Relaxed surfaces of NdNa3Br6 (R-3)

Miller indices refer to the conventional cell with roughly a = 7.3 Å, c = 20.0 Å. A slab's termination, or an adsorbate's site, needn't be the most stable one. Unless it was free, the lattice is the bulk crystal's, which may come from another functional.

A (0001) slab (24 Br, 12 Na and 4 Nd atoms), relaxed in r2SCAN+rVV10 with the first 14 atoms held:
40
Lattice="7.3136 0 0 0 12.6675 0 0 0 28.9814" pbc="T T F"
Br 1.261 2.234 12.746
Br 4.961 4.124 12.746
Br 1.091 6.309 12.746
Br 4.918 8.568 12.746
Br 1.305 10.458 12.746
Br 4.748 12.642 12.746
Na 0 4.223 14.491
Na 3.657 10.556 14.491
Br 6.222 2.136 16.235
Br 2.352 4.321 16.235
Br 6.052 6.211 16.235
Br 2.566 8.47 16.235
Br 6.009 10.654 16.235
Br 2.396 12.544 16.235
Na 0.036 12.654 8.034
Br 2.413 0.068 9.48
Br 6.076 1.99 9.502
Br 2.564 4.17 9.471
Br 6.025 6.451 9.487
Br 2.348 8.389 9.47
Br 6.183 10.607 9.503
Na 0.023 4.284 10.833
Na 3.633 10.498 10.909
Nd 0.008 8.401 11.109
Nd 3.648 2.156 11.152
Na 3.648 6.359 11.187
Na 7.311 12.65 11.499
Na 3.659 2.129 17.483
Na 0.009 8.42 17.795
Nd 0.009 12.623 17.829
Nd 3.649 6.378 17.873
Na 0.024 4.281 18.072
Na 3.633 10.495 18.149
Br 4.894 0.121 19.479
Br 1.244 2.043 19.502
Br 4.787 4.171 19.478
Br 1.309 6.39 19.512
Br 4.945 8.327 19.495
Br 1.093 10.609 19.511
Na 3.621 2.125 20.948

A (0001) slab (12 Br, 6 Na and 2 Nd atoms), relaxed in r2SCAN+rVV10 with the first 9 atoms held:
20
Lattice="7.3136 0 0 -3.6568 6.3338 0 0 0 27.2366" pbc="T T F"
Nd 3.657 2.111 11.125
Na 0 0 11.406
Br 1.261 2.234 12.746
Br -2.352 4.124 12.746
Br 1.091 6.309 12.746
Na 0 4.223 14.491
Br -1.091 2.136 16.235
Br 2.352 4.321 16.235
Br -1.261 6.211 16.235
Na 0 0 8.07
Br 2.445 0.061 9.34
Br 6.038 2.087 9.34
Br 2.487 4.186 9.34
Na 0 4.223 11.028
Na 3.657 2.111 17.829
Nd 0 0 18.039
Na 0 4.223 18.224
Br 4.905 0.107 19.486
Br 1.297 2.033 19.486
Br 4.769 4.195 19.486

A (01-12) slab (18 Br, 9 Na and 3 Nd atoms), relaxed in r2SCAN+rVV10:
30
Lattice="7.3136 0 0 0 7.9456 0 0 0 31.5925" pbc="T T F"
Br 6.191 0.767 7.71
Na 3.724 1.726 8.537
Br 1.541 3.401 9.3
Br 2.383 7.469 9.688
Nd 0.026 1.127 10.265
Na 3.588 5.014 10.593
Br 4.977 2.582 11.106
Br 5.975 6.664 11.247
Na 3.644 0.29 12.348
Br 1.057 1.414 13.008
Br 2.509 5.511 13.165
Na 7.278 6.698 13.835
Br 4.945 0.293 14.929
Br 6.054 4.356 15.044
Na 0 1.821 15.796
Nd 3.657 5.793 15.796
Br 1.259 7.231 16.549
Br 2.369 3.348 16.664
Na 0.036 4.889 17.758
Br 4.804 6.075 18.427
Br 6.257 2.227 18.585
Na 3.669 3.351 19.244
Br 1.338 4.923 20.345
Br 2.337 1.059 20.487
Na 3.725 6.573 20.999
Nd 7.287 2.514 21.327
Br 4.93 4.118 21.905
Br 5.773 0.24 22.292
Na 3.589 1.915 23.056
Br 1.122 2.874 23.882

A (10-14) slab (18 Br, 9 Na and 3 Nd atoms), relaxed in r2SCAN+rVV10:
30
Lattice="7.3136 0 0 0 10.7991 0 0 0 28.4593" pbc="T T F"
Br 1.317 10.015 7.788
Br 4.975 1.063 8.885
Na 3.682 9.342 9.107
Br 6.034 8.129 10.192
Nd 7.294 10.765 10.152
Br 1.044 2.735 10.336
Na 7.21 5.519 10.401
Na 3.648 1.789 11.345
Br 2.36 9.909 11.62
Br 4.925 4.383 11.69
Br 5.995 0.524 12.743
Br 1.248 5.877 12.907
Na 7.305 3.043 13.109
Br 2.572 2.285 14.156
Nd 3.657 4.953 14.23
Na 3.657 10.353 14.23
Br 4.741 7.621 14.303
Na 0.008 6.863 15.351
Br 6.066 4.029 15.553
Br 1.319 9.382 15.716
Br 2.388 5.523 16.769
Br 4.953 10.797 16.839
Na 3.666 8.117 17.115
Na 0.103 4.387 18.058
Br 6.269 7.171 18.123
Br 1.28 1.777 18.268
Nd 0.019 9.94 18.307
Na 3.632 0.564 19.352
Br 2.339 8.843 19.574
Br 5.997 10.69 20.671

A (10-11) slab (36 Br, 18 Na and 6 Nd atoms), relaxed in r2SCAN+rVV10:
60
Lattice="7.9456 0 0 -1.2137 12.986 0 0 0 33.6502" pbc="T T F"
Br 3.805 4.576 8.291
Br -0.702 11.228 8.586
Br 2.56 8.254 8.707
Na 1.354 3.308 8.875
Na 4.801 9.91 8.936
Br 6.766 2.064 9.116
Br 2.591 1.16 10.339
Br 6.157 7.734 10.344
Na 0.623 9.33 10.305
Nd 3.645 6.242 10.518
Nd 7.908 0.117 10.734
Br 1.115 5.015 11.246
Br 4.295 11.477 11.308
Br 4.891 4.426 12.373
Br 0.106 11.004 12.493
Na 2.534 2.757 12.706
Na 5.688 9.31 12.773
Br 3.03 8.041 12.852
Br 7.712 1.588 13.226
Na 7.423 4.461 13.725
Na 2.722 10.885 13.796
Br 6.948 7.292 14.402
Br 3.592 0.724 14.465
Na 4.204 6.071 14.782
Na -0.385 12.567 14.993
Br 1.942 4.336 15.234
Br 5.234 10.824 15.305
Br 5.799 3.795 16.152
Br 1.225 10.316 16.269
Nd 3.366 2.374 16.825
Nd 6.732 8.867 16.825
Br 4.293 7.419 17.381
Br 0.933 0.953 17.498
Br 0.285 6.91 18.346
Br 4.79 0.412 18.417
Na 5.903 5.167 18.657
Na 1.314 11.663 18.868
Br 3.14 4.024 19.186
Br 6.516 10.442 19.248
Na 7.254 0.287 19.925
Na 2.796 6.849 19.854
Br 6.965 3.16 20.425
Br 2.488 9.693 20.798
Na 4.198 1.991 20.944
Na -0.17 8.424 20.877
Br 5.412 6.73 21.157
Br 1.841 0.322 21.277
Br 1.223 6.257 22.343
Br 4.403 12.72 22.404
Nd 6.769 4.631 22.917
Nd 1.873 11.492 23.133
Br 4.141 3.588 23.311
Na 4.896 8.404 23.345
Br -0.639 10 23.306
Br -0.034 2.684 24.535
Na 0.717 7.824 24.714
Na 5.378 1.44 24.775
Br 2.958 9.48 24.943
Br 6.22 6.506 25.064
Br 2.927 0.172 25.359

A (10-17) slab (24 Br, 12 Na and 4 Nd atoms), relaxed in r2SCAN+rVV10 with the first 17 atoms held:
40
Lattice="7.3136 0 0 -3.6568 16.2393 0 0 0 28.0139" pbc="T T F"
Na 0 3.727 12.074
Br 4.748 8.38 12.105
Br 6.009 1.16 12.378
Nd 3.657 5.764 12.694
Br 1.305 10.368 13.01
Br 2.566 3.148 13.284
Na 0 7.802 13.314
Br -2.396 12.088 13.794
Na 3.657 0.527 14.007
Br 6.052 5.205 14.22
Na 3.657 9.491 14.699
Br 1.091 14.144 14.73
Br 2.352 6.924 15.004
Nd 0 11.528 15.32
Br -2.352 16.132 15.635
Br -1.091 8.912 15.909
Na 3.657 13.566 15.94
Br -2.353 14.407 8.149
Br 5.075 0.43 8.484
Na 0.1 14.385 9.445
Br 1.129 2.442 9.6
Nd -3.592 16.074 10.072
Na 3.781 1.971 10.505
Br 4.964 4.61 10.481
Br 2.356 13.601 10.988
Br 1.27 6.315 11.265
Na 3.614 11.125 11.362
Br -1.222 15.588 11.73
Na 1.123 4.4 15.457
Br 5.018 1.576 16.602
Br 2.402 10.912 16.888
Na 0.005 15.241 17.236
Br -1.263 12.641 17.699
Br 1.39 3.487 18.025
Nd 0.086 0.907 18.169
Br 2.511 14.5 18.552
Na 3.772 2.398 19.098
Na 3.707 12.051 19.088
Br -1.283 16.192 19.608
Br 6.101 1.845 20.489

A (2-1-16) slab (30 Br, 15 Na and 5 Nd atoms), relaxed in r2SCAN+rVV10:
50
Lattice="10.7991 0 0 -4.9531 11.659 0 0 0 31.0547" pbc="T T F"
Br -0.232 6.326 7.686
Br 1.118 9.502 10.051
Br 4.231 1.656 10.16
Na 1.989 3.35 10.313
Br 2.89 5.981 10.299
Nd 0.025 6.834 10.344
Na -1.395 10.576 10.613
Na 5.613 6.898 10.668
Br -2.608 8.032 10.743
Br -0.67 4.04 10.926
Br 5.92 4.773 12.574
Br 7.697 1.011 12.719
Br 4.463 8.619 12.708
Na 1.822 9.841 12.792
Nd 5.001 2.046 12.932
Na -0.47 2.327 13.171
Br 2.329 3.105 13.322
Na 3.082 5.929 13.258
Br 0.536 7.234 13.316
Br -0.901 11.026 13.423
Br 0.011 0.057 15.065
Br -1.475 3.887 15.299
Na 6.767 5.186 15.318
Br -3.168 7.946 15.26
Na -0.446 8.986 15.527
Nd 4.953 8.986 15.527
Na 8.092 1.127 15.736
Br 5.535 2.425 15.755
Br 2.275 10.026 15.795
Br 4.049 6.256 15.99
Br 0.008 6.945 17.631
Br 1.731 3.208 17.732
Br -1.429 10.738 17.739
Na 0.978 0.384 17.797
Na 4.53 3.985 17.883
Nd -0.941 4.267 18.122
Br 7.162 5.301 18.336
Na -2.715 8.131 18.263
Br 5.443 9.352 18.347
Br 8.939 1.54 18.481
Br 4.73 2.272 20.129
Br 1.715 9.94 20.312
Na 0.502 7.396 20.441
Na 4.293 11.074 20.387
Na 2.071 2.963 20.741
Nd -0.918 11.138 20.711
Br 1.17 0.332 20.756
Br -0.171 4.657 20.895
Br -2.011 8.47 21.004
Br -0.661 11.645 23.368

A (11-26) slab (30 Br, 15 Na and 5 Nd atoms), relaxed in r2SCAN+rVV10 with the first 24 atoms held:
50
Lattice="10.7991 0 0 -4.9531 11.659 0 0 0 29.5769" pbc="T T F"
Na -0.04 2.277 12.106
Nd -3.167 10.124 12.312
Na 2.232 10.124 12.312
Na -1.341 6.312 12.518
Br 6.718 5.041 12.713
Br 4.951 9.119 12.742
Br 8.196 1.161 12.857
Br 1.222 0.546 14.244
Br -0.486 4.247 14.359
Br -2.253 8.325 14.388
Na 5.806 7.054 14.582
Na 2.232 3.242 14.788
Nd 7.632 3.242 14.788
Na 4.505 11.089 14.995
Br 4.951 2.237 15.218
Br 1.765 9.819 15.189
Br 3.243 5.938 15.333
Br 7.068 5.324 16.72
Br 5.36 9.025 16.835
Br 8.546 1.443 16.864
Na 5.806 0.173 17.059
Na -2.721 8.02 17.265
Nd 2.679 8.02 17.265
Na 4.505 4.208 17.471
Br 0.798 7.12 7.678
Br 2.465 3.222 7.902
Br 4.536 6.368 9.533
Nd 1.899 5.384 9.617
Na -0.188 8.819 9.579
Na 7.12 5.337 9.843
Na 3.154 1.577 9.996
Br 0.71 0.15 10.282
Br -0.908 4.41 10.269
Br -2.726 7.993 10.414
Br -0.479 11.095 11.433
Br 1.229 7.476 11.692
Br 2.608 3.589 11.907
Br 1.857 2.895 17.67
Br -1.717 10.667 17.885
Br -0.009 7.049 18.144
Br 2.238 10.15 19.163
Br 5.373 2.075 19.308
Br 3.755 6.334 19.295
Na 1.311 4.908 19.581
Na 8.144 1.148 19.734
Br 10.728 0.116 20.044
Nd 2.566 1.101 19.96
Na -0.3 9.325 19.998
Br 2 3.262 21.675
Br -1.286 11.024 21.899

A (20-25) slab (30 Br, 15 Na and 5 Nd atoms), relaxed in r2SCAN+rVV10 with the first 23 atoms held:
50
Lattice="7.3136 0 0 -3.6568 17.1068 0 0 0 30.6564" pbc="T T F"
Br 4.961 3.941 12.744
Nd 0 10.508 12.836
Br 2.352 17.074 12.928
Br 1.091 13.101 13.517
Na 0 2.385 13.84
Br 2.396 9.308 13.933
Na 0 15.761 14.082
Br 1.261 5.108 14.231
Na 3.657 12.031 14.325
Br 2.566 1.315 14.647
Br -2.352 14.449 15.236
Nd 3.657 3.908 15.328
Br -1.305 10.475 15.42
Br 4.748 6.502 16.009
Na 0 12.893 16.332
Br 6.052 2.709 16.425
Na 3.657 9.162 16.574
Br 1.261 15.615 16.723
Na 0 5.432 16.817
Br 2.566 11.823 17.139
Br 1.305 7.85 17.728
Nd 3.657 14.416 17.82
Br 2.352 3.875 17.912
Br -2.277 17.095 7.802
Na 0.023 15.933 8.899
Br 4.983 1.417 9.254
Br 2.343 14.609 9.777
Nd 3.605 17.076 10.207
Br 1.262 10.256 10.329
Br 1.037 2.693 11.11
Na 3.735 9.415 11.306
Br -1.309 15.99 11.517
Na -0.1 5.347 11.636
Na 3.641 1.494 11.738
Br -2.299 11.879 11.826
Br -1.3 7.922 12.296
Na 3.707 6.282 18.733
Br -2.503 16.881 18.82
Na 0.129 2.442 18.859
Br -1.336 13.035 18.937
Na -0.016 15.606 19.273
Br 5.059 8.872 19.389
Br 6.202 4.967 19.56
Na 1.094 11.678 19.604
Br 2.23 14.204 20.34
Nd 0.103 7.451 20.461
Br 2.426 6.009 21.277
Br 1.395 9.832 21.554
Na 3.797 8.4 21.994
Br -1.191 7.249 22.948
